Relaxed structures: P63/mmc SrCuAs(10-10) on F-43m InAs(100)

2 cells of SrCuAs(10-10) on 4 of InAs(100), with [0001] along [01-1]; the film is strained by +1.5% and +1.1% in the plane and −0.5% along its normal. The learned potential PET-MAD placed the film on the substrate, for up to three pairs of terminations. DFT then relaxed up to 6 Å on each side of the interface, with the rest of the substrate held and the rest of the film rigid, and the same atoms of each slab alone.

The interface (56 As, 24 Cu, 32 In and 24 Sr atoms), relaxed in r2SCAN+rVV10:
136
Lattice="0 8.6093 0 -8.6093 0 0 0 0 60.48" pbc="T T F"
In -4.298 4.301 7.527
In -8.603 8.605 7.527
As -6.111 0.003 7.652
As -2.489 0.003 7.652
As -6.793 4.307 7.652
As -1.806 4.308 7.652
In -6.456 2.156 9.253
In -2.152 2.154 9.252
In -6.457 6.458 9.252
In -2.151 6.461 9.253
As 0 2.145 10.788
As -4.304 2.159 10.789
As -4.305 6.45 10.788
As 0 6.464 10.789
In -4.305 0 12.298
In 0 0 12.298
In -4.305 4.305 12.298
In 0 4.305 12.298
As -6.457 0 13.82
As -2.152 0 13.82
As -6.457 4.305 13.82
As -2.152 4.305 13.82
In -6.457 2.152 15.342
In -2.152 2.152 15.342
In -6.457 6.457 15.342
In -2.152 6.457 15.342
As -4.305 2.152 16.863
As 0 2.152 16.863
As -4.305 6.457 16.863
As 0 6.457 16.863
In -4.305 0 18.385
In 0 0 18.385
In -4.305 4.305 18.385
In 0 4.305 18.385
As -6.457 0 19.907
As -2.152 0 19.907
As -6.457 4.305 19.907
As -2.152 4.305 19.907
In -6.457 2.152 21.429
In -2.152 2.152 21.429
In -6.457 6.457 21.429
In -2.152 6.457 21.429
As -4.305 2.152 22.951
As 0 2.152 22.951
As -4.305 6.457 22.951
As 0 6.457 22.951
In -4.305 0 24.473
In 0 0 24.473
In -4.305 4.305 24.473
In 0 4.305 24.473
As -2.167 0.015 26.006
As -6.439 0.058 26.02
As -2.15 4.192 25.961
As -6.46 4.3 25.976
In -2.194 6.372 27.367
In -6.285 6.464 27.459
In -2.259 2.128 27.628
In -6.402 2.216 27.596
As -8.55 6.578 28.933
As -0.013 1.871 29.024
As -4.337 2.485 29.213
As -4.248 6.075 29.168
Cu -2.13 7.082 29.947
In -4.5 8.606 29.973
In -0.104 4.245 30.069
Cu -0.032 8.515 30.353
As -6.572 8.513 31.699
As -2.208 8.603 31.726
Sr -4.388 2.151 32.575
Sr -4.379 6.332 32.574
Sr -0.04 2.074 32.664
Sr -0.053 6.391 32.706
As -6.524 4.228 33.921
As -2.205 4.221 33.92
Cu -6.486 8.529 34.038
Cu -2.217 8.49 34.073
Cu -4.362 4.224 35.095
Cu -0.061 4.218 35.119
As -4.357 8.526 35.171
As -0.047 8.528 35.177
Sr -6.507 2.082 36.337
Sr -2.212 2.082 36.338
Sr -2.212 6.35 36.349
Sr -6.506 6.359 36.34
As -4.36 4.219 37.578
As -0.055 4.219 37.578
Cu -4.36 8.523 37.577
Cu -0.055 8.523 37.577
Cu -6.512 4.219 38.792
Cu -2.207 4.219 38.792
As -6.512 8.523 38.792
As -2.207 8.523 38.792
Sr -4.36 2.066 40.012
Sr -0.055 2.066 40.012
Sr -4.359 6.371 40.012
Sr -0.055 6.371 40.012
As -6.512 4.219 41.233
As -2.207 4.219 41.233
Cu -6.512 8.523 41.233
Cu -2.207 8.523 41.233
Cu -4.36 4.219 42.448
Cu -0.055 4.219 42.448
As -4.36 8.523 42.447
As -0.055 8.523 42.447
Sr -6.512 2.066 43.668
Sr -2.207 2.066 43.668
Sr -6.512 6.371 43.668
Sr -2.207 6.371 43.668
As -4.36 4.219 44.889
As -0.055 4.219 44.889
Cu -4.36 8.523 44.888
Cu -0.055 8.523 44.888
Cu -6.512 4.219 46.103
Cu -2.207 4.219 46.103
As -6.512 8.523 46.103
As -2.207 8.523 46.103
Sr -4.36 2.066 47.324
Sr -0.055 2.066 47.324
Sr -4.359 6.371 47.323
Sr -0.055 6.371 47.323
As -6.514 4.218 48.545
As -2.21 4.218 48.545
Cu -6.51 8.526 48.54
Cu -2.206 8.526 48.54
Cu -4.363 4.219 49.744
Cu -0.059 4.219 49.744
As -4.358 8.523 49.8
As -0.054 8.523 49.8
Sr -6.511 2.046 50.905
Sr -2.207 2.046 50.905
Sr -6.509 6.393 50.901
Sr -2.205 6.393 50.901
As -4.36 4.212 52.175
As -0.056 4.212 52.175
Cu -6.512 4.218 52.975
Cu -2.208 4.218 52.975

The strained slab of P63/mmc SrCuAs(10-10) alone (24 As, 24 Cu and 24 Sr atoms), relaxed in r2SCAN+rVV10:
72
Lattice="0 8.6093 0 -8.6093 0 0 0 0 35.84" pbc="T T F"
Cu -4.355 8.517 6.785
Cu -0.051 8.518 6.784
As -6.508 8.518 7.58
As -2.203 8.518 7.58
Sr -4.355 2.073 8.839
Sr -0.051 2.073 8.839
Sr -4.354 6.354 8.839
Sr -0.05 6.354 8.839
As -6.508 4.213 9.97
As -2.203 4.213 9.97
Cu -6.507 8.518 10.008
Cu -2.203 8.518 10.008
Cu -4.356 4.214 11.216
Cu -0.05 4.214 11.216
As -4.355 8.518 11.219
As -0.051 8.518 11.219
Sr -6.508 2.069 12.432
Sr -2.203 2.07 12.432
Sr -6.507 6.359 12.432
Sr -2.203 6.359 12.432
As -4.355 4.215 13.648
As -0.05 4.215 13.648
Cu -4.355 8.519 13.648
Cu -0.05 8.519 13.648
Cu -6.507 4.215 14.862
Cu -2.203 4.215 14.862
As -6.507 8.519 14.862
As -2.203 8.519 14.862
Sr -4.355 2.062 16.083
Sr -0.05 2.062 16.083
Sr -4.355 6.367 16.083
Sr -0.05 6.367 16.083
As -6.507 4.215 17.304
As -2.203 4.215 17.304
Cu -6.507 8.519 17.303
Cu -2.202 8.519 17.303
Cu -4.355 4.215 18.518
Cu -0.05 4.215 18.518
As -4.355 8.519 18.518
As -0.05 8.519 18.518
Sr -6.507 2.062 19.738
Sr -2.203 2.062 19.738
Sr -6.507 6.367 19.738
Sr -2.202 6.367 19.738
As -4.355 4.215 20.959
As -0.05 4.215 20.959
Cu -4.355 8.519 20.959
Cu -0.05 8.519 20.959
Cu -6.507 4.215 22.174
Cu -2.203 4.215 22.174
As -6.507 8.519 22.173
As -2.203 8.519 22.173
Sr -4.355 2.062 23.394
Sr -0.05 2.062 23.394
Sr -4.355 6.367 23.394
Sr -0.05 6.367 23.394
As -6.51 4.214 24.616
As -2.205 4.214 24.616
Cu -6.505 8.522 24.611
Cu -2.201 8.522 24.611
Cu -4.358 4.215 25.815
Cu -0.054 4.215 25.815
As -4.354 8.518 25.87
As -0.049 8.518 25.87
Sr -6.506 2.042 26.975
Sr -2.202 2.042 26.975
Sr -6.504 6.389 26.972
Sr -2.2 6.389 26.972
As -4.355 4.208 28.245
As -0.051 4.208 28.245
Cu -6.508 4.214 29.046
Cu -2.203 4.214 29.046

The interface (56 As, 24 Cu, 32 In and 24 Sr atoms), relaxed in r2SCAN+rVV10:
136
Lattice="0 8.6093 0 -8.6093 0 0 0 0 60.48" pbc="T T F"
As -2.156 0.004 6.888
As -6.461 4.309 6.888
In -2.152 1.643 8.818
In -6.458 2.656 8.804
In -6.457 5.948 8.818
In -2.154 6.961 8.804
As -8.605 2.158 10.258
As -4.31 2.157 10.257
As -4.301 6.463 10.258
As -0.005 6.462 10.257
In -8.585 0.006 11.806
In -4.329 0.006 11.805
In -4.281 4.311 11.806
In -0.025 4.31 11.805
As -6.457 0 13.318
As -2.152 0 13.318
As -6.457 4.305 13.318
As -2.152 4.305 13.318
In -6.457 2.152 14.84
In -2.152 2.152 14.84
In -6.457 6.457 14.84
In -2.152 6.457 14.84
As -4.305 2.152 16.361
As 0 2.152 16.361
As -4.305 6.457 16.361
As 0 6.457 16.361
In -4.305 0 17.883
In 0 0 17.883
In -4.305 4.305 17.883
In 0 4.305 17.883
As -6.457 0 19.405
As -2.152 0 19.405
As -6.457 4.305 19.405
As -2.152 4.305 19.405
In -6.457 2.152 20.927
In -2.152 2.152 20.927
In -6.457 6.457 20.927
In -2.152 6.457 20.927
As -4.305 2.152 22.449
As 0 2.152 22.449
As -4.305 6.457 22.449
As 0 6.457 22.449
In -4.305 0 23.971
In 0 0 23.971
In -4.305 4.305 23.971
In 0 4.305 23.971
As -6.457 0 25.493
As -2.152 0 25.493
As -6.457 4.305 25.493
As -2.152 4.305 25.493
In -6.491 2.134 27.029
In -2.119 2.178 27.026
In -2.105 6.429 27.004
In -6.426 6.482 27.001
As -8.566 6.339 28.517
As -0.014 2.133 28.579
As -4.285 2.187 28.559
As -4.253 6.401 28.579
In -4.962 0.022 29.932
In -0.263 8.518 29.998
In -5.088 4.327 30.097
In -7.91 4.228 30.159
Cu -2.679 7.005 30.534
As -1.85 4.757 30.642
Cu -3.263 2.438 30.893
As -6.901 0.054 31.695
As -2.764 0.286 31.93
As -3.515 4.33 32.402
Sr -0.838 2.36 33.218
Sr -0.83 6.592 33.211
Sr -5.422 2.148 33.414
Sr -5.346 6.633 33.383
Cu -3.005 0.13 34.483
As -7.435 4.434 34.582
As -7.563 0.132 34.775
Cu -3.143 4.419 34.766
As -3.106 6.612 35.75
As -3.114 2.238 35.764
Cu -7.485 2.309 35.84
Cu -7.471 6.557 35.829
Sr -5.3 0.117 37.016
Sr -5.327 4.425 37.038
Sr -0.956 4.43 37.023
Sr -0.994 0.121 37.068
As -7.433 2.273 38.253
Cu -3.128 2.273 38.252
As -7.433 6.578 38.253
Cu -3.128 6.578 38.252
Cu -7.433 0.121 39.467
As -3.129 0.121 39.467
Cu -7.433 4.426 39.467
As -3.129 4.426 39.467
Sr -5.281 2.273 40.688
Sr -0.976 2.273 40.687
Sr -5.281 6.578 40.688
Sr -0.976 6.578 40.687
As -7.433 0.121 41.909
Cu -3.128 0.121 41.908
As -7.433 4.426 41.909
Cu -3.128 4.426 41.908
Cu -7.433 2.273 43.123
As -3.129 2.273 43.122
Cu -7.433 6.578 43.123
As -3.129 6.578 43.122
Sr -5.281 0.121 44.343
Sr -0.976 0.121 44.343
Sr -5.281 4.426 44.343
Sr -0.976 4.425 44.343
As -7.433 2.273 45.564
Cu -3.128 2.273 45.564
As -7.433 6.578 45.564
Cu -3.128 6.578 45.564
Cu -7.433 0.121 46.778
As -3.129 0.121 46.778
Cu -7.433 4.426 46.778
As -3.129 4.426 46.778
Sr -5.281 2.273 47.999
Sr -0.976 2.273 47.999
Sr -5.281 6.578 47.999
Sr -0.976 6.578 47.999
As -7.432 0.123 49.22
Cu -3.131 0.119 49.215
As -7.432 4.428 49.22
Cu -3.131 4.424 49.215
Cu -7.434 2.277 50.42
Cu -7.434 6.582 50.42
As -3.128 2.272 50.475
As -3.128 6.577 50.475
Sr -5.26 0.12 51.58
Sr -0.998 0.118 51.576
Sr -5.26 4.425 51.58
Sr -0.998 4.423 51.576
As -7.426 2.274 52.85
As -7.426 6.578 52.85
Cu -7.433 0.121 53.65
Cu -7.433 4.426 53.65
